Relaxed surfaces of ScHf5N6 (C2/m)

Miller indices refer to the conventional cell with roughly a = 5.5 Å, b = 9.6 Å, c = 5.6 Å, beta = 109.3°. A slab's termination, or an adsorbate's site, needn't be the most stable one. Unless it was free, the lattice is the bulk crystal's, which may come from another functional.

A (131) slab (20 Hf, 24 N and 4 Sc atoms), relaxed in RPBE:
48
Lattice="7.2188 0 0 -2.8861 8.6663 0 0 0 21.8793" pbc="T T F"
N 7.216 0.002 7.466
N 4.329 1.423 7.479
N 1.413 2.876 7.495
N -1.415 4.332 7.483
N 2.889 5.792 7.467
N 0.005 7.218 7.452
Hf 2.171 0.717 7.636
Hf 6.481 2.166 7.627
Sc 3.611 3.611 7.588
Hf 0.734 5.059 7.636
Hf 5.054 6.49 7.637
Hf 2.165 7.937 7.641
N 2.169 0.713 9.712
N -0.716 2.167 9.715
N 3.607 3.612 9.718
N 0.716 5.057 9.718
N -2.16 6.497 9.717
N 2.165 7.935 9.72
Hf 0.003 0 9.874
Hf 4.324 1.454 9.869
Hf 1.463 2.893 9.872
Hf 5.759 4.323 9.867
Hf 2.885 5.757 9.852
Sc 0.008 7.221 9.871
Hf 2.164 0.717 12.005
Sc 6.492 2.164 12.008
Hf 3.615 3.627 12.027
Hf 0.74 5.061 12.013
Hf 5.037 6.492 12.007
Hf 2.176 7.93 12.011
N -0.002 0.005 12.167
N 4.335 1.449 12.16
N 1.441 2.888 12.162
N -1.435 4.327 12.162
N 2.892 5.772 12.162
N -0.003 7.217 12.164
Hf 7.215 0.001 14.244
Hf 4.335 1.447 14.238
Hf 1.446 2.895 14.242
Hf 5.765 4.325 14.243
Sc 2.888 5.773 14.291
Hf 0.018 7.218 14.252
N 2.169 0.716 14.413
N 6.494 2.166 14.428
N 3.61 3.592 14.412
N 0.696 5.052 14.396
N -2.132 6.508 14.384
N 2.171 7.961 14.4

A (131) slab with CO added as an adsorbate (1 C, 20 Hf, 24 N, 1 O and 4 Sc atoms), relaxed in RPBE with the first 24 atoms held:
50
Lattice="7.2188 0 0 -2.8861 8.6663 0 0 0 21.8793" pbc="T T F"
N 7.216 0.002 6.216
N 4.329 1.423 6.229
N 1.413 2.876 6.245
N -1.415 4.332 6.233
N 2.889 5.792 6.217
N 0.005 7.218 6.202
Sc 3.611 3.611 6.338
Hf 2.171 0.717 6.386
Hf 6.481 2.166 6.377
Hf 0.734 5.059 6.386
Hf 5.054 6.49 6.387
Hf 2.165 7.937 6.391
N 2.169 0.713 8.462
N -0.716 2.167 8.465
N 3.607 3.612 8.468
N 0.716 5.057 8.468
N -2.16 6.497 8.467
N 2.165 7.935 8.47
Hf 0.003 0 8.624
Hf 4.324 1.454 8.619
Hf 1.463 2.893 8.622
Hf 5.759 4.323 8.617
Hf 2.885 5.757 8.602
Sc 0.008 7.221 8.621
Hf 2.178 0.691 10.784
Sc 6.496 2.164 10.756
Hf 3.612 3.625 10.771
Hf 0.73 5.089 10.794
Hf -2.157 6.499 10.781
Hf 2.148 7.921 10.789
N 7.216 0 10.906
N 4.341 1.449 10.908
N 1.442 2.888 10.892
N -1.44 4.329 10.909
N 2.896 5.774 10.903
N -0.007 7.215 10.858
Hf 4.338 1.447 12.999
Hf 1.445 2.893 12.981
Hf 5.766 4.332 13.001
Hf 4.332 8.658 12.997
N 2.166 0.751 13.121
N 0.703 5.011 13.107
Sc 2.89 5.773 13.054
N 5.05 6.494 13.095
N 2.21 7.977 13.113
N -0.721 2.165 13.165
N 3.611 3.591 13.15
Hf 0.026 7.221 13.154
C 0.087 7.215 15.427
O 0.15 7.212 16.595

A (131) slab with CO added as an adsorbate (1 C, 20 Hf, 24 N, 1 O and 4 Sc atoms), relaxed in RPBE with the first 24 atoms held:
50
Lattice="7.2188 0 0 -2.8861 8.6663 0 0 0 21.8793" pbc="T T F"
N 7.216 0.002 6.216
N 4.329 1.423 6.229
N 1.413 2.876 6.245
N -1.415 4.332 6.233
N 2.889 5.792 6.217
N 0.005 7.218 6.202
Sc 3.611 3.611 6.338
Hf 2.171 0.717 6.386
Hf 6.481 2.166 6.377
Hf 0.734 5.059 6.386
Hf 5.054 6.49 6.387
Hf 2.165 7.937 6.391
N 2.169 0.713 8.462
N -0.716 2.167 8.465
N 3.607 3.612 8.468
N 0.716 5.057 8.468
N -2.16 6.497 8.467
N 2.165 7.935 8.47
Hf 0.003 0 8.624
Hf 4.324 1.454 8.619
Hf 1.463 2.893 8.622
Hf 5.759 4.323 8.617
Hf 2.885 5.757 8.602
Sc 0.008 7.221 8.621
Hf 2.187 0.704 10.778
Sc 6.464 2.155 10.779
Hf 3.617 3.601 10.789
Hf 0.739 5.086 10.78
Hf -2.16 6.498 10.776
Hf 2.148 7.935 10.788
N 0 0.003 10.905
N 4.337 1.457 10.934
N 1.429 2.887 10.9
N -1.439 4.33 10.919
N 2.907 5.774 10.904
N -0.012 7.208 10.899
N 2.076 0.79 13.036
Hf 1.439 2.905 12.987
Hf 5.764 4.332 13.008
N 2.277 7.914 13.024
Hf -2.886 8.664 12.993
N 3.608 3.595 13.129
N 0.694 5.035 13.121
Sc 2.888 5.779 13.051
N -2.139 6.496 13.116
Hf 4.293 1.37 13.167
N -0.721 2.174 13.162
Hf 0.052 7.297 13.182
C 0.667 8.491 14.944
O 4.05 0.817 15.476

A (131) slab with CO added as an adsorbate (1 C, 20 Hf, 24 N, 1 O and 4 Sc atoms), relaxed in RPBE with the first 24 atoms held:
50
Lattice="7.2188 0 0 -2.8861 8.6663 0 0 0 21.8793" pbc="T T F"
N 7.216 0.002 6.216
N 4.329 1.423 6.229
N 1.413 2.876 6.245
N -1.415 4.332 6.233
N 2.889 5.792 6.217
N 0.005 7.218 6.202
Sc 3.611 3.611 6.338
Hf 2.171 0.717 6.386
Hf 6.481 2.166 6.377
Hf 0.734 5.059 6.386
Hf 5.054 6.49 6.387
Hf 2.165 7.937 6.391
N 2.169 0.713 8.462
N -0.716 2.167 8.465
N 3.607 3.612 8.468
N 0.716 5.057 8.468
N -2.16 6.497 8.467
N 2.165 7.935 8.47
Hf 0.003 0 8.624
Hf 4.324 1.454 8.619
Hf 1.463 2.893 8.622
Hf 5.759 4.323 8.617
Hf 2.885 5.757 8.602
Sc 0.008 7.221 8.621
Hf 2.186 0.696 10.763
Sc 6.492 2.165 10.761
Hf 3.601 3.64 10.779
Hf 0.74 5.089 10.797
Hf 5.043 6.491 10.78
Hf 2.159 7.913 10.786
N 0.009 0.001 10.907
N 4.346 1.452 10.909
N 1.433 2.885 10.899
N 5.774 4.329 10.913
N 2.902 5.771 10.924
N -0.017 7.221 10.891
Hf 4.343 1.444 12.997
Hf 1.439 2.889 12.985
Hf 5.745 4.346 13.004
N 0.663 4.953 13.048
N 2.237 8.037 13.045
Hf -2.864 8.648 12.992
N 2.178 0.732 13.134
N 3.605 3.579 13.137
N -2.142 6.507 13.113
N -0.72 2.164 13.167
Sc 2.81 5.813 13.213
Hf 0.083 7.185 13.168
C 1.207 6.618 15.002
O 2.142 6.143 15.6
